Relaxed structures: P63/mmc Ru(0001) on P4mm BaTiO3(110)

11 cells of Ru(0001) on 3 of BaTiO3(110), with [14-50] along [1-11]; the film is strained by +1.9% and −3.7% in the plane and +0.6% along its normal. The learned potential PET-MAD placed the film on the substrate, for up to three pairs of terminations. DFT then relaxed up to 6 Å on each side of the interface, with the rest of the substrate held and the rest of the film rigid, and the same atoms of each slab alone.

The interface (Ba21O63Ru66Ti21), relaxed in r2SCAN+rVV10:
171
Lattice="4.0379 5.6231 0 -8.0758 5.6231 0 0 0 44.8" pbc="T T F"
O -6.103 7.019 6.539
O -2.065 7.019 6.539
O 1.973 7.019 6.539
Ba -4.04 5.618 7.561
Ba -0.002 5.618 7.561
Ba -4.04 11.241 7.561
O -4.111 2.929 7.722
O -0.074 2.929 7.722
O -4.111 8.552 7.722
Ti -1.979 2.592 7.803
Ti -6.017 8.215 7.803
Ti -1.979 8.215 7.803
O -6.12 4.353 9.046
O -2.082 4.353 9.046
O 1.956 4.353 9.046
O -2.053 1.456 9.21
O -6.091 7.079 9.21
O -2.053 7.079 9.21
Ti -5.972 5.542 10.516
Ti -1.935 5.542 10.516
Ti 2.103 5.542 10.516
O -4.129 5.612 10.514
O -0.091 5.612 10.514
O 3.947 5.612 10.514
Ba 0.016 2.79 10.559
Ba -4.022 8.413 10.559
Ba 0.016 8.413 10.559
O -2.063 4.217 11.942
O 1.974 4.217 11.942
O -6.101 7.029 11.942
O -2.063 7.029 11.942
O 1.974 7.029 11.942
O -2.063 9.841 11.942
Ti -1.951 2.812 13.348
O -0.085 2.812 13.348
Ba -8.063 5.623 13.348
Ba -4.025 5.623 13.348
Ba 0.013 5.623 13.348
Ti -5.989 8.435 13.348
O -4.123 8.435 13.348
Ti -1.951 8.435 13.348
O -0.085 8.435 13.348
O -2.063 4.217 14.753
O 1.974 4.217 14.753
O -6.101 7.029 14.753
O -2.063 7.029 14.753
O 1.974 7.029 14.753
O -2.063 9.841 14.753
Ba -4.025 2.812 16.159
Ba 0.013 2.812 16.159
Ti -5.989 5.623 16.159
O -4.123 5.623 16.159
Ti -1.951 5.623 16.159
O -0.085 5.623 16.159
Ti 2.087 5.623 16.159
O 3.953 5.623 16.159
Ba -4.025 8.435 16.159
O -2.063 4.217 17.565
O 1.974 4.217 17.565
O -6.101 7.029 17.565
O -2.063 7.029 17.565
O 1.974 7.029 17.565
O -2.063 9.841 17.565
Ti -1.951 2.812 18.971
O -0.085 2.812 18.971
Ba -8.063 5.623 18.971
Ba -4.025 5.623 18.971
Ba 0.013 5.623 18.971
Ti -5.989 8.435 18.971
O -4.123 8.435 18.971
Ti -1.951 8.435 18.971
O -0.085 8.435 18.971
O -2.067 4.229 20.417
O 1.982 4.218 20.422
O -6.108 7.033 20.404
O 1.975 7.029 20.367
O -2.075 7.056 20.401
O -2.063 9.857 20.429
Ti -5.997 5.63 21.75
Ba -4.035 2.825 21.768
Ba 0.008 2.83 21.774
Ti -1.953 5.591 21.775
O -0.097 5.638 21.799
Ti 2.089 5.629 21.775
O 3.953 5.64 21.816
O -4.143 5.655 21.805
Ba -4.025 8.455 21.777
O -2.092 1.502 23.088
O -6.115 7.078 23.209
O -2.057 7.083 23.245
O -6.11 4.305 23.326
O -2.112 4.342 23.256
O 1.959 4.331 23.312
Ti -1.948 2.716 24.522
O -0.106 2.889 24.519
Ti -5.986 8.385 24.518
Ti -1.936 8.414 24.521
O -4.15 8.489 24.545
O -4.146 2.913 24.619
Ba -0.027 5.632 24.633
Ba -4.036 5.673 24.614
Ba 0.006 0.034 24.667
O 1.957 6.946 25.676
O -6.152 7.181 26.015
O -2.108 7.214 26.109
Ru -2.467 8.716 27.583
Ru -2.106 1.534 27.666
Ru 0.497 2.046 27.681
Ru -3.898 3.615 27.666
Ru -1.361 4.078 27.681
Ru 1.221 4.579 27.709
Ru -5.784 5.62 27.67
Ru -3.169 6.137 27.703
Ru -0.679 6.684 27.722
Ru -5.086 8.2 27.674
Ru -4.318 10.69 27.74
Ru -0.985 2.586 29.735
Ru 1.579 3.101 29.734
Ru -5.405 4.111 29.692
Ru -2.816 4.616 29.728
Ru 0.484 7.699 29.742
Ru -3.899 9.218 29.722
Ru -0.249 5.144 29.764
Ru 2.311 5.654 29.754
Ru -7.223 6.156 29.774
Ru -4.649 6.655 29.751
Ru -2.09 7.188 29.809
Ru -2.096 1.54 31.886
Ru 0.468 2.053 31.882
Ru -3.926 3.581 31.893
Ru -1.353 4.082 31.898
Ru 1.211 4.601 31.89
Ru -5.758 5.614 31.881
Ru -3.195 6.13 31.892
Ru -0.624 6.649 31.896
Ru -5.035 8.177 31.896
Ru -2.456 8.693 31.892
Ru -4.295 10.723 31.88
Ru -0.977 2.58 34.046
Ru 1.593 3.091 34.046
Ru -5.382 4.114 34.046
Ru -2.812 4.625 34.046
Ru -0.243 5.136 34.046
Ru 2.327 5.647 34.046
Ru -7.217 6.158 34.046
Ru -4.648 6.67 34.046
Ru -2.078 7.181 34.046
Ru 0.491 7.692 34.046
Ru -3.914 9.226 34.046
Ru -2.094 1.54 36.203
Ru 0.476 2.051 36.203
Ru -3.929 3.584 36.203
Ru -1.36 4.095 36.203
Ru 1.21 4.607 36.203
Ru -5.765 5.629 36.203
Ru -3.195 6.14 36.203
Ru -0.626 6.651 36.203
Ru -5.031 8.185 36.203
Ru -2.461 8.696 36.203
Ru -4.296 10.741 36.203
Ru -0.976 2.594 38.273
Ru 1.594 3.105 38.273
Ru -5.381 4.127 38.273
Ru -2.811 4.639 38.273
Ru -0.242 5.15 38.273
Ru 2.328 5.661 38.273
Ru -7.216 6.172 38.273
Ru -4.647 6.683 38.273
Ru -2.077 7.194 38.273
Ru 0.492 7.706 38.273
Ru -3.913 9.239 38.273

The strained slab of P63/mmc Ru(0001) alone (Ru66), relaxed in r2SCAN+rVV10:
66
Lattice="4.0379 5.6231 0 -8.0758 5.6231 0 0 0 24" pbc="T T F"
Ru -2.112 1.541 6.71
Ru 0.458 2.052 6.71
Ru -3.947 3.585 6.71
Ru -1.377 4.096 6.71
Ru 1.192 4.608 6.71
Ru -5.782 5.63 6.71
Ru -3.213 6.142 6.71
Ru -0.643 6.652 6.71
Ru -5.048 8.186 6.71
Ru -2.479 8.698 6.71
Ru -4.314 10.742 6.71
Ru -0.993 2.582 8.764
Ru 1.576 3.094 8.764
Ru -5.398 4.116 8.764
Ru -2.829 4.627 8.764
Ru -0.259 5.138 8.764
Ru 2.31 5.649 8.764
Ru -7.234 6.161 8.764
Ru -4.664 6.672 8.764
Ru -2.095 7.183 8.764
Ru 0.475 7.694 8.764
Ru -3.93 9.228 8.764
Ru -2.106 1.534 10.906
Ru 0.464 2.045 10.906
Ru -3.941 3.579 10.906
Ru -1.371 4.09 10.906
Ru 1.198 4.601 10.906
Ru -5.776 5.623 10.906
Ru -3.207 6.135 10.906
Ru -0.637 6.646 10.906
Ru -5.042 8.18 10.906
Ru -2.473 8.691 10.906
Ru -4.308 10.736 10.906
Ru -0.992 2.583 13.064
Ru 1.577 3.094 13.064
Ru -5.397 4.116 13.064
Ru -2.828 4.628 13.064
Ru -0.258 5.139 13.064
Ru 2.312 5.65 13.064
Ru -7.233 6.161 13.064
Ru -4.663 6.672 13.064
Ru -2.094 7.184 13.064
Ru 0.476 7.695 13.064
Ru -3.929 9.228 13.064
Ru -2.109 1.542 15.221
Ru 0.461 2.053 15.221
Ru -3.945 3.587 15.221
Ru -1.375 4.098 15.221
Ru 1.195 4.609 15.221
Ru -5.78 5.632 15.221
Ru -3.21 6.143 15.221
Ru -0.641 6.654 15.221
Ru -5.046 8.188 15.221
Ru -2.476 8.699 15.221
Ru -4.312 10.744 15.221
Ru -0.991 2.597 17.29
Ru 1.578 3.108 17.29
Ru -5.396 4.13 17.29
Ru -2.827 4.641 17.29
Ru -0.257 5.153 17.29
Ru 2.313 5.664 17.29
Ru -7.232 6.175 17.29
Ru -4.662 6.686 17.29
Ru -2.092 7.197 17.29
Ru 0.477 7.708 17.29
Ru -3.928 9.242 17.29
